Relaxed structures from a DFT study of atomic Ir adsorbed on Ir(111) precovered with 3.9 CO per nm²

They can include metastable forms and reference structures, such as a clean host or a free molecule. Learned potentials proposed many of the starting structures, and made any amorphous part.

A slab (C4Ir97O4), relaxed in rev-vdW-DF2 with the first 64 atoms held:
105
Lattice="10.9144 0 0 -5.4572 9.4522 0 0 0 27.5" pbc="T T F"
Ir 1.364 0.788 6
Ir 4.093 0.788 6
Ir 6.822 0.788 6
Ir 9.55 0.788 6
Ir 0 3.151 6
Ir 2.729 3.151 6
Ir 5.457 3.151 6
Ir 8.186 3.151 6
Ir -1.364 5.514 6
Ir 1.364 5.514 6
Ir 4.093 5.514 6
Ir 6.822 5.514 6
Ir -2.729 7.877 6
Ir 0 7.877 6
Ir 2.729 7.877 6
Ir 5.457 7.877 6
Ir 0 0 8.228
Ir 2.729 0 8.228
Ir 5.457 0 8.228
Ir 8.186 0 8.228
Ir -1.364 2.363 8.228
Ir 1.364 2.363 8.228
Ir 4.093 2.363 8.228
Ir 6.822 2.363 8.228
Ir -2.729 4.726 8.228
Ir 0 4.726 8.228
Ir 2.729 4.726 8.228
Ir 5.457 4.726 8.228
Ir -4.093 7.089 8.228
Ir -1.364 7.089 8.228
Ir 1.364 7.089 8.228
Ir 4.093 7.089 8.228
Ir 0 1.575 10.456
Ir 2.729 1.575 10.456
Ir 5.457 1.575 10.456
Ir 8.186 1.575 10.456
Ir -1.364 3.938 10.456
Ir 1.364 3.938 10.456
Ir 4.093 3.938 10.456
Ir 6.822 3.938 10.456
Ir -2.729 6.301 10.456
Ir 0 6.301 10.456
Ir 2.729 6.301 10.456
Ir 5.457 6.301 10.456
Ir -4.093 8.665 10.456
Ir -1.364 8.665 10.456
Ir 1.364 8.665 10.456
Ir 4.093 8.665 10.456
Ir 1.364 0.788 12.684
Ir 4.093 0.788 12.684
Ir 6.822 0.788 12.684
Ir 9.55 0.788 12.684
Ir 0 3.151 12.684
Ir 2.729 3.151 12.684
Ir 5.457 3.151 12.684
Ir 8.186 3.151 12.684
Ir -1.364 5.514 12.684
Ir 1.364 5.514 12.684
Ir 4.093 5.514 12.684
Ir 6.822 5.514 12.684
Ir -2.729 7.877 12.684
Ir 0 7.877 12.684
Ir 2.729 7.877 12.684
Ir 5.457 7.877 12.684
Ir 0.006 0.002 14.897
Ir -1.349 2.355 14.895
Ir 1.356 2.355 14.906
Ir 4.094 2.371 14.899
Ir 6.82 2.361 14.889
Ir -2.731 4.736 14.904
Ir 0.01 4.736 14.901
Ir 2.748 4.719 14.902
Ir 5.444 4.73 14.931
Ir -1.357 7.089 14.896
Ir 1.367 7.095 14.92
Ir 4.104 7.083 14.902
Ir 6.824 7.076 14.918
Ir -2.715 9.442 14.904
Ir 0.004 9.434 14.919
Ir 2.725 9.438 14.897
Ir 2.737 1.561 17.058
Ir 5.483 1.574 17.059
Ir 8.187 1.594 17.057
Ir -1.356 3.928 17.063
Ir 1.362 3.938 17.059
Ir 6.859 3.915 17.068
Ir -2.773 6.24 17.107
Ir 0.088 6.239 17.148
Ir 2.735 6.292 17.068
Ir -4.079 8.68 17.055
Ir 4.109 8.677 17.053
Ir -1.367 8.76 17.156
Ir 0.007 1.574 17.323
Ir 4.091 3.907 17.302
Ir 5.454 6.324 17.3
Ir 1.405 8.677 17.308
Ir -1.388 7.066 18.958
C 4.01 3.742 19.136
C 5.513 6.486 19.135
C 1.503 8.72 19.146
C 0.004 1.556 19.163
O 0.006 1.546 20.32
O 3.961 3.632 20.287
O 5.571 6.594 20.285
O 1.57 8.748 20.302

A slab (C4Ir97O4), relaxed in rev-vdW-DF2 with the first 64 atoms held:
105
Lattice="10.9144 0 0 -5.4572 9.4522 0 0 0 27.5" pbc="T T F"
Ir 1.364 0.788 6
Ir 4.093 0.788 6
Ir 6.822 0.788 6
Ir 9.55 0.788 6
Ir 0 3.151 6
Ir 2.729 3.151 6
Ir 5.457 3.151 6
Ir 8.186 3.151 6
Ir -1.364 5.514 6
Ir 1.364 5.514 6
Ir 4.093 5.514 6
Ir 6.822 5.514 6
Ir -2.729 7.877 6
Ir 0 7.877 6
Ir 2.729 7.877 6
Ir 5.457 7.877 6
Ir 0 0 8.228
Ir 2.729 0 8.228
Ir 5.457 0 8.228
Ir 8.186 0 8.228
Ir -1.364 2.363 8.228
Ir 1.364 2.363 8.228
Ir 4.093 2.363 8.228
Ir 6.822 2.363 8.228
Ir -2.729 4.726 8.228
Ir 0 4.726 8.228
Ir 2.729 4.726 8.228
Ir 5.457 4.726 8.228
Ir -4.093 7.089 8.228
Ir -1.364 7.089 8.228
Ir 1.364 7.089 8.228
Ir 4.093 7.089 8.228
Ir 0 1.575 10.456
Ir 2.729 1.575 10.456
Ir 5.457 1.575 10.456
Ir 8.186 1.575 10.456
Ir -1.364 3.938 10.456
Ir 1.364 3.938 10.456
Ir 4.093 3.938 10.456
Ir 6.822 3.938 10.456
Ir -2.729 6.301 10.456
Ir 0 6.301 10.456
Ir 2.729 6.301 10.456
Ir 5.457 6.301 10.456
Ir -4.093 8.665 10.456
Ir -1.364 8.665 10.456
Ir 1.364 8.665 10.456
Ir 4.093 8.665 10.456
Ir 1.364 0.788 12.684
Ir 4.093 0.788 12.684
Ir 6.822 0.788 12.684
Ir 9.55 0.788 12.684
Ir 0 3.151 12.684
Ir 2.729 3.151 12.684
Ir 5.457 3.151 12.684
Ir 8.186 3.151 12.684
Ir -1.364 5.514 12.684
Ir 1.364 5.514 12.684
Ir 4.093 5.514 12.684
Ir 6.822 5.514 12.684
Ir -2.729 7.877 12.684
Ir 0 7.877 12.684
Ir 2.729 7.877 12.684
Ir 5.457 7.877 12.684
Ir 8.18 0.009 14.929
Ir 1.372 2.365 14.88
Ir 4.099 2.373 14.906
Ir 6.835 2.366 14.899
Ir 9.541 2.354 14.899
Ir -2.732 4.731 14.897
Ir 0.004 4.739 14.904
Ir 2.748 4.732 14.922
Ir 5.461 4.718 14.903
Ir -4.081 7.096 14.926
Ir -1.374 7.074 14.93
Ir 1.37 7.091 14.883
Ir 4.097 7.083 14.905
Ir -2.733 9.434 14.902
Ir 0.003 9.443 14.909
Ir 5.456 9.442 14.892
Ir 0.024 1.591 17.056
Ir 2.729 1.574 17.06
Ir 5.464 1.556 17.064
Ir -1.33 3.929 17.055
Ir 1.363 3.904 17.064
Ir 6.833 3.931 17.057
Ir -0.018 6.254 17.126
Ir 2.792 6.282 17.123
Ir 5.447 6.296 17.065
Ir -1.356 8.684 17.065
Ir 1.354 8.714 17.117
Ir 4.112 8.654 17.062
Ir 8.204 1.583 17.31
Ir 4.109 3.913 17.317
Ir -2.722 6.272 17.303
Ir -4.098 8.694 17.318
Ir 1.384 7.091 18.998
C -2.677 6.103 19.138
C 8.227 1.608 19.151
C 4.134 3.884 19.158
C -4.186 8.845 19.151
O 8.24 1.607 20.308
O 4.139 3.876 20.315
O -2.633 5.996 20.29
O -4.247 8.942 20.303

A slab (C4Ir97O4), relaxed in rev-vdW-DF2 with the first 64 atoms held:
105
Lattice="10.9144 0 0 -5.4572 9.4522 0 0 0 27.5" pbc="T T F"
Ir 1.364 0.788 6
Ir 4.093 0.788 6
Ir 6.822 0.788 6
Ir 9.55 0.788 6
Ir 0 3.151 6
Ir 2.729 3.151 6
Ir 5.457 3.151 6
Ir 8.186 3.151 6
Ir -1.364 5.514 6
Ir 1.364 5.514 6
Ir 4.093 5.514 6
Ir 6.822 5.514 6
Ir -2.729 7.877 6
Ir 0 7.877 6
Ir 2.729 7.877 6
Ir 5.457 7.877 6
Ir 0 0 8.228
Ir 2.729 0 8.228
Ir 5.457 0 8.228
Ir 8.186 0 8.228
Ir -1.364 2.363 8.228
Ir 1.364 2.363 8.228
Ir 4.093 2.363 8.228
Ir 6.822 2.363 8.228
Ir -2.729 4.726 8.228
Ir 0 4.726 8.228
Ir 2.729 4.726 8.228
Ir 5.457 4.726 8.228
Ir -4.093 7.089 8.228
Ir -1.364 7.089 8.228
Ir 1.364 7.089 8.228
Ir 4.093 7.089 8.228
Ir 0 1.575 10.456
Ir 2.729 1.575 10.456
Ir 5.457 1.575 10.456
Ir 8.186 1.575 10.456
Ir -1.364 3.938 10.456
Ir 1.364 3.938 10.456
Ir 4.093 3.938 10.456
Ir 6.822 3.938 10.456
Ir -2.729 6.301 10.456
Ir 0 6.301 10.456
Ir 2.729 6.301 10.456
Ir 5.457 6.301 10.456
Ir -4.093 8.665 10.456
Ir -1.364 8.665 10.456
Ir 1.364 8.665 10.456
Ir 4.093 8.665 10.456
Ir 1.364 0.788 12.684
Ir 4.093 0.788 12.684
Ir 6.822 0.788 12.684
Ir 9.55 0.788 12.684
Ir 0 3.151 12.684
Ir 2.729 3.151 12.684
Ir 5.457 3.151 12.684
Ir 8.186 3.151 12.684
Ir -1.364 5.514 12.684
Ir 1.364 5.514 12.684
Ir 4.093 5.514 12.684
Ir 6.822 5.514 12.684
Ir -2.729 7.877 12.684
Ir 0 7.877 12.684
Ir 2.729 7.877 12.684
Ir 5.457 7.877 12.684
Ir 2.744 0.004 14.915
Ir 8.179 0.003 14.914
Ir 4.094 2.347 14.922
Ir 6.824 2.346 14.925
Ir 1.38 2.359 14.897
Ir 9.538 2.355 14.897
Ir -2.727 4.735 14.901
Ir 0.003 4.732 14.885
Ir 2.735 4.735 14.905
Ir 5.46 4.718 14.883
Ir -4.079 7.085 14.899
Ir -1.371 7.098 14.933
Ir 1.379 7.099 14.927
Ir 4.087 7.08 14.902
Ir -5.454 9.446 14.889
Ir 0.003 9.447 14.889
Ir 0.012 1.562 17.057
Ir -1.329 3.937 17.054
Ir 1.341 3.941 17.058
Ir 4.127 3.939 17.063
Ir 6.807 3.942 17.065
Ir 0.015 6.267 17.067
Ir 5.472 6.29 17.064
Ir -1.415 8.632 17.119
Ir 1.441 8.629 17.117
Ir -4.108 8.658 17.062
Ir 4.125 8.652 17.059
Ir 5.467 1.639 17.158
Ir 2.706 1.594 17.301
Ir 8.229 1.59 17.303
Ir -2.726 6.275 17.312
Ir 2.753 6.269 17.319
Ir 0.016 9.373 18.984
C 2.638 1.637 19.141
C 8.318 1.637 19.142
C 2.773 6.243 19.16
C -2.738 6.253 19.154
O 2.599 1.663 20.299
O 8.373 1.669 20.299
O -2.732 6.249 20.31
O 2.777 6.235 20.317

A slab (C4Ir97O4), relaxed in rev-vdW-DF2 with the first 64 atoms held:
105
Lattice="10.9144 0 0 -5.4572 9.4522 0 0 0 27.5" pbc="T T F"
Ir 1.364 0.788 6
Ir 4.093 0.788 6
Ir 6.822 0.788 6
Ir 9.55 0.788 6
Ir 0 3.151 6
Ir 2.729 3.151 6
Ir 5.457 3.151 6
Ir 8.186 3.151 6
Ir -1.364 5.514 6
Ir 1.364 5.514 6
Ir 4.093 5.514 6
Ir 6.822 5.514 6
Ir -2.729 7.877 6
Ir 0 7.877 6
Ir 2.729 7.877 6
Ir 5.457 7.877 6
Ir 0 0 8.228
Ir 2.729 0 8.228
Ir 5.457 0 8.228
Ir 8.186 0 8.228
Ir -1.364 2.363 8.228
Ir 1.364 2.363 8.228
Ir 4.093 2.363 8.228
Ir 6.822 2.363 8.228
Ir -2.729 4.726 8.228
Ir 0 4.726 8.228
Ir 2.729 4.726 8.228
Ir 5.457 4.726 8.228
Ir -4.093 7.089 8.228
Ir -1.364 7.089 8.228
Ir 1.364 7.089 8.228
Ir 4.093 7.089 8.228
Ir 0 1.575 10.456
Ir 2.729 1.575 10.456
Ir 5.457 1.575 10.456
Ir 8.186 1.575 10.456
Ir -1.364 3.938 10.456
Ir 1.364 3.938 10.456
Ir 4.093 3.938 10.456
Ir 6.822 3.938 10.456
Ir -2.729 6.301 10.456
Ir 0 6.301 10.456
Ir 2.729 6.301 10.456
Ir 5.457 6.301 10.456
Ir -4.093 8.665 10.456
Ir -1.364 8.665 10.456
Ir 1.364 8.665 10.456
Ir 4.093 8.665 10.456
Ir 1.364 0.788 12.684
Ir 4.093 0.788 12.684
Ir 6.822 0.788 12.684
Ir 9.55 0.788 12.684
Ir 0 3.151 12.684
Ir 2.729 3.151 12.684
Ir 5.457 3.151 12.684
Ir 8.186 3.151 12.684
Ir -1.364 5.514 12.684
Ir 1.364 5.514 12.684
Ir 4.093 5.514 12.684
Ir 6.822 5.514 12.684
Ir -2.729 7.877 12.684
Ir 0 7.877 12.684
Ir 2.729 7.877 12.684
Ir 5.457 7.877 12.684
Ir 2.735 0.003 14.901
Ir 5.452 0.006 14.923
Ir 10.908 0.004 14.921
Ir 6.815 2.349 14.908
Ir -1.352 2.35 14.898
Ir 1.365 2.353 14.905
Ir 4.107 2.371 14.925
Ir -2.729 4.729 14.91
Ir 0.005 4.729 14.893
Ir 2.743 4.715 14.894
Ir 5.443 4.709 14.899
Ir -4.089 7.089 14.901
Ir -1.359 7.093 14.901
Ir 1.361 7.089 14.899
Ir 4.101 7.098 14.899
Ir 2.74 9.449 14.896
Ir 2.731 6.301 17.05
Ir 2.737 1.559 17.062
Ir 8.204 1.583 17.067
Ir -1.362 3.935 17.061
Ir 1.369 3.936 17.057
Ir 6.851 3.938 17.063
Ir -2.81 6.245 17.148
Ir 0.109 6.234 17.142
Ir 5.478 6.294 17.055
Ir 1.384 8.643 17.057
Ir -4.077 8.65 17.067
Ir -1.375 8.721 17.117
Ir 0.02 1.591 17.304
Ir 5.497 1.557 17.304
Ir 4.091 3.96 17.312
Ir 4.091 8.643 17.311
Ir -1.335 7.053 18.952
C 5.611 1.432 19.138
C 0.115 1.738 19.139
C 3.996 4.108 19.145
C 4.003 8.488 19.145
O 5.681 1.334 20.289
O 0.183 1.833 20.29
O 3.931 4.205 20.296
O 3.95 8.382 20.296

A slab (C4Ir97O4), relaxed in rev-vdW-DF2 with the first 64 atoms held:
105
Lattice="10.9144 0 0 -5.4572 9.4522 0 0 0 27.5" pbc="T T F"
Ir 1.364 0.788 6
Ir 4.093 0.788 6
Ir 6.822 0.788 6
Ir 9.55 0.788 6
Ir 0 3.151 6
Ir 2.729 3.151 6
Ir 5.457 3.151 6
Ir 8.186 3.151 6
Ir -1.364 5.514 6
Ir 1.364 5.514 6
Ir 4.093 5.514 6
Ir 6.822 5.514 6
Ir -2.729 7.877 6
Ir 0 7.877 6
Ir 2.729 7.877 6
Ir 5.457 7.877 6
Ir 0 0 8.228
Ir 2.729 0 8.228
Ir 5.457 0 8.228
Ir 8.186 0 8.228
Ir -1.364 2.363 8.228
Ir 1.364 2.363 8.228
Ir 4.093 2.363 8.228
Ir 6.822 2.363 8.228
Ir -2.729 4.726 8.228
Ir 0 4.726 8.228
Ir 2.729 4.726 8.228
Ir 5.457 4.726 8.228
Ir -4.093 7.089 8.228
Ir -1.364 7.089 8.228
Ir 1.364 7.089 8.228
Ir 4.093 7.089 8.228
Ir 0 1.575 10.456
Ir 2.729 1.575 10.456
Ir 5.457 1.575 10.456
Ir 8.186 1.575 10.456
Ir -1.364 3.938 10.456
Ir 1.364 3.938 10.456
Ir 4.093 3.938 10.456
Ir 6.822 3.938 10.456
Ir -2.729 6.301 10.456
Ir 0 6.301 10.456
Ir 2.729 6.301 10.456
Ir 5.457 6.301 10.456
Ir -4.093 8.665 10.456
Ir -1.364 8.665 10.456
Ir 1.364 8.665 10.456
Ir 4.093 8.665 10.456
Ir 1.364 0.788 12.684
Ir 4.093 0.788 12.684
Ir 6.822 0.788 12.684
Ir 9.55 0.788 12.684
Ir 0 3.151 12.684
Ir 2.729 3.151 12.684
Ir 5.457 3.151 12.684
Ir 8.186 3.151 12.684
Ir -1.364 5.514 12.684
Ir 1.364 5.514 12.684
Ir 4.093 5.514 12.684
Ir 6.822 5.514 12.684
Ir -2.729 7.877 12.684
Ir 0 7.877 12.684
Ir 2.729 7.877 12.684
Ir 5.457 7.877 12.684
Ir 2.73 0.013 14.901
Ir -1.355 2.373 14.901
Ir 1.379 2.361 14.902
Ir 4.078 2.354 14.895
Ir 6.828 2.372 14.902
Ir -2.716 4.728 14.908
Ir 0.002 4.741 14.919
Ir 2.726 4.738 14.903
Ir 5.46 4.725 14.899
Ir -4.086 7.087 14.905
Ir -1.363 7.076 14.912
Ir 1.376 7.072 14.925
Ir 4.092 7.093 14.914
Ir 0.007 9.436 14.891
Ir 2.741 9.435 14.9
Ir 5.451 9.444 14.901
Ir 0.013 1.576 17.057
Ir 5.482 1.554 17.059
Ir 8.184 1.574 17.063
Ir -1.267 3.866 17.147
Ir 1.379 3.917 17.063
Ir 4.104 3.915 17.055
Ir 6.719 3.866 17.13
Ir 5.487 6.294 17.06
Ir -2.739 6.396 17.141
Ir -4.078 8.66 17.058
Ir -1.349 8.668 17.06
Ir 1.359 8.693 17.07
Ir 2.745 1.564 17.32
Ir 0.008 6.314 17.297
Ir 2.768 6.271 17.288
Ir 4.109 8.69 17.301
Ir 8.142 4.679 18.931
C 2.928 6.059 19.115
C -0.105 6.41 19.133
C 4.199 8.868 19.135
C 2.749 1.563 19.161
O 2.751 1.563 20.317
O 3.037 5.914 20.257
O -0.184 6.476 20.288
O 4.263 8.991 20.283

A slab (C4Ir96O4), relaxed in rev-vdW-DF2 with the first 64 atoms held:
104
Lattice="10.9144 0 0 -5.4572 9.4522 0 0 0 27.5" pbc="T T F"
Ir 1.364 0.788 6
Ir 4.093 0.788 6
Ir 6.822 0.788 6
Ir 9.55 0.788 6
Ir 0 3.151 6
Ir 2.729 3.151 6
Ir 5.457 3.151 6
Ir 8.186 3.151 6
Ir -1.364 5.514 6
Ir 1.364 5.514 6
Ir 4.093 5.514 6
Ir 6.822 5.514 6
Ir -2.729 7.877 6
Ir 0 7.877 6
Ir 2.729 7.877 6
Ir 5.457 7.877 6
Ir 0 0 8.228
Ir 2.729 0 8.228
Ir 5.457 0 8.228
Ir 8.186 0 8.228
Ir -1.364 2.363 8.228
Ir 1.364 2.363 8.228
Ir 4.093 2.363 8.228
Ir 6.822 2.363 8.228
Ir -2.729 4.726 8.228
Ir 0 4.726 8.228
Ir 2.729 4.726 8.228
Ir 5.457 4.726 8.228
Ir -4.093 7.089 8.228
Ir -1.364 7.089 8.228
Ir 1.364 7.089 8.228
Ir 4.093 7.089 8.228
Ir 0 1.575 10.456
Ir 2.729 1.575 10.456
Ir 5.457 1.575 10.456
Ir 8.186 1.575 10.456
Ir -1.364 3.938 10.456
Ir 1.364 3.938 10.456
Ir 4.093 3.938 10.456
Ir 6.822 3.938 10.456
Ir -2.729 6.301 10.456
Ir 0 6.301 10.456
Ir 2.729 6.301 10.456
Ir 5.457 6.301 10.456
Ir -4.093 8.665 10.456
Ir -1.364 8.665 10.456
Ir 1.364 8.665 10.456
Ir 4.093 8.665 10.456
Ir 1.364 0.788 12.684
Ir 4.093 0.788 12.684
Ir 6.822 0.788 12.684
Ir 9.55 0.788 12.684
Ir 0 3.151 12.684
Ir 2.729 3.151 12.684
Ir 5.457 3.151 12.684
Ir 8.186 3.151 12.684
Ir -1.364 5.514 12.684
Ir 1.364 5.514 12.684
Ir 4.093 5.514 12.684
Ir 6.822 5.514 12.684
Ir -2.729 7.877 12.684
Ir 0 7.877 12.684
Ir 2.729 7.877 12.684
Ir 5.457 7.877 12.684
Ir 5.452 -0.001 14.9
Ir 8.195 0.016 14.906
Ir 1.373 2.355 14.888
Ir 4.101 2.373 14.91
Ir 6.836 2.365 14.907
Ir 9.541 2.354 14.907
Ir -2.732 4.731 14.904
Ir -0.001 4.722 14.891
Ir 2.747 4.716 14.905
Ir 5.46 4.719 14.911
Ir -4.081 7.092 14.93
Ir -1.386 7.079 14.909
Ir 1.367 7.088 14.896
Ir 4.11 7.088 14.895
Ir -5.451 9.446 14.9
Ir -2.736 9.437 14.91
Ir 5.463 1.546 17.067
Ir 0.025 1.593 17.059
Ir 2.736 1.576 17.061
Ir -1.327 3.926 17.057
Ir 1.357 3.934 17.067
Ir 6.831 3.933 17.06
Ir 0.036 6.297 17.071
Ir 2.728 6.313 17.065
Ir 5.439 6.301 17.067
Ir 1.366 8.645 17.063
Ir 4.088 8.639 17.065
Ir -1.329 8.669 17.067
Ir 8.193 1.566 17.308
Ir 4.096 3.935 17.311
Ir -2.695 6.273 17.299
Ir -4.096 8.687 17.309
C -2.627 6.105 19.137
C -4.184 8.832 19.146
C 8.209 1.576 19.154
C 4.12 3.923 19.156
O 8.22 1.583 20.309
O 4.136 3.915 20.311
O -2.584 5.994 20.287
O -4.244 8.925 20.296
